Relaxed crystal structures

Er4YAl15 (R-3m), relaxed in r2SCAN:
{"group": "R-3m", "cell": {"a": 6.046, "c": 35.62}, "sites": [["Er", "6c", 0, 0, 0.1311], ["Er", "6c", 0, 0, 0.4001], ["Y", "3a", 0, 0, 0], ["Al", "9e", 0.5, 0, 0], ["Al", "18h", 0.1493, 0.8507, 0.7332], ["Al", "18h", 0.164, 0.836, 0.1998]]}

YFe2Al10 (Cmcm), relaxed in PBEsol:
{"group": "Cmcm", "cell": {"a": 8.861, "b": 10.063, "c": 8.894}, "sites": [["Y", "4c", 0, 0.1258, 0.25], ["Fe", "8d", 0.25, 0.25, 0], ["Al", "8g", 0.2258, 0.3594, 0.25], ["Al", "8g", 0.3487, 0.1291, 0.25], ["Al", "8f", 0, 0.1582, 0.5968], ["Al", "8f", 0, 0.3744, 0.0496], ["Al", "8e", 0.2271, 0, 0]]}

YBe4Al8 (I4/mmm), relaxed in r2SCAN:
{"group": "I4/mmm", "cell": {"a": 8.835, "c": 4.841}, "sites": [["Y", "2a", 0, 0, 0], ["Be", "8f", 0.25, 0.25, 0.25], ["Al", "8i", 0.3502, 0, 0], ["Al", "8j", 0.2803, 0.5, 0]]}

Y3Al7C7 (P-3), relaxed in r2SCAN:
{"group": "P-3", "cell": {"a": 9.143, "c": 6.118}, "sites": [["Y", "6g", 0.2844, 0.8593, 0.0017], ["Al", "6g", 0.1822, 0.2275, 0.6448], ["Al", "6g", 0.4745, 0.0956, 0.6308], ["Al", "2d", "1/3", "2/3", 0.643], ["C", "6g", 0.195, 0.2432, 0.2927], ["C", "6g", 0.4749, 0.0939, 0.2818], ["C", "2d", "1/3", "2/3", 0.29]]}

Y3Al4C5 (P63/mmc), relaxed in r2SCAN:
{"group": "P6_3/mmc", "cell": {"a": 3.495, "c": 30.62}, "sites": [["Y", "4f", "1/3", "2/3", 0.0449], ["Y", "2c", "1/3", "2/3", 0.25], ["Al", "4e", 0, 0, 0.1215], ["Al", "4f", "1/3", "2/3", 0.6766], ["C", "2a", 0, 0, 0], ["C", "4f", "1/3", "2/3", 0.6076], ["C", "4e", 0, 0, 0.1919]]}

Y20Al19B18 (P-3m1), relaxed in r2SCAN:
{"group": "P-3m1", "cell": {"a": 5.681, "c": 34.403}, "sites": [["Y", "2c", 0, 0, 0.049], ["Y", "2d", "2/3", "1/3", 0.0815], ["Y", "2d", "2/3", "1/3", 0.1786], ["Y", "2d", "1/3", "2/3", 0.215], ["Y", "2c", 0, 0, 0.3349], ["Y", "2d", "1/3", "2/3", 0.3275], ["Y", "2d", "2/3", "1/3", 0.3352], ["Y", "2c", 0, 0, 0.4439], ["Y", "2d", "1/3", "2/3", 0.4441], ["Y", "2d", "2/3", "1/3", 0.4439], ["Al", "3e", 0.5, 0, 0], ["Al", "2d", "1/3", "2/3", 0.0653], ["Al", "6i", 0.1671, 0.8329, 0.1305], ["Al", "2c", 0, 0, 0.1961], ["Al", "6i", 0.8311, 0.1689, 0.2582], ["B", "12j", 0.0048, 0.338, 0.3868], ["B", "6h", 0.3331, 0, 0.5]]}

Y20Al19B18 (P321), relaxed in r2SCAN:
{"group": "P321", "cell": {"a": 5.661, "c": 34.758}, "sites": [["Y", "2d", "1/3", "2/3", 0.0162], ["Y", "2d", "1/3", "2/3", 0.1126], ["Y", "2c", 0, 0, 0.1465], ["Y", "2c", 0, 0, 0.2434], ["Y", "6g", 0.3422, 0.0016, 0.334], ["Y", "6g", 0.3351, 0.0002, 0.4443], ["Al", "1a", 0, 0, 0], ["Al", "6g", 0.8333, 0.1664, 0.0646], ["Al", "2d", "2/3", "1/3", 0.1292], ["Al", "6g", 0.4995, 0.5054, 0.1936], ["Al", "2d", "1/3", "2/3", 0.2604], ["Al", "2d", "2/3", "1/3", 0.2584], ["B", "2c", 0, 0, 0.3878], ["B", "2d", "1/3", "2/3", 0.3878], ["B", "2d", "2/3", "1/3", 0.3878], ["B", "6g", 0.6692, -0.0008, 0.3881], ["B", "1b", 0, 0, 0.5], ["B", "2d", "1/3", "2/3", 0.5], ["B", "3f", 0.6678, 0, 0.5]]}

Y14Al19B6 (P-3m1), relaxed in r2SCAN:
{"group": "P-3m1", "cell": {"a": 5.657, "c": 26.738}, "sites": [["Y", "2c", 0, 0, 0.0631], ["Y", "2d", "2/3", "1/3", 0.1051], ["Y", "2d", "2/3", "1/3", 0.2302], ["Y", "2d", "1/3", "2/3", 0.2775], ["Y", "2c", 0, 0, 0.4316], ["Y", "2d", "1/3", "2/3", 0.4233], ["Y", "2d", "2/3", "1/3", 0.432], ["Al", "3e", 0.5, 0, 0], ["Al", "2d", "1/3", "2/3", 0.0843], ["Al", "6i", 0.167, 0.833, 0.1683], ["Al", "2c", 0, 0, 0.2528], ["Al", "6i", 0.8314, 0.1686, 0.3328], ["B", "6h", 0.3355, 0, 0.5]]}
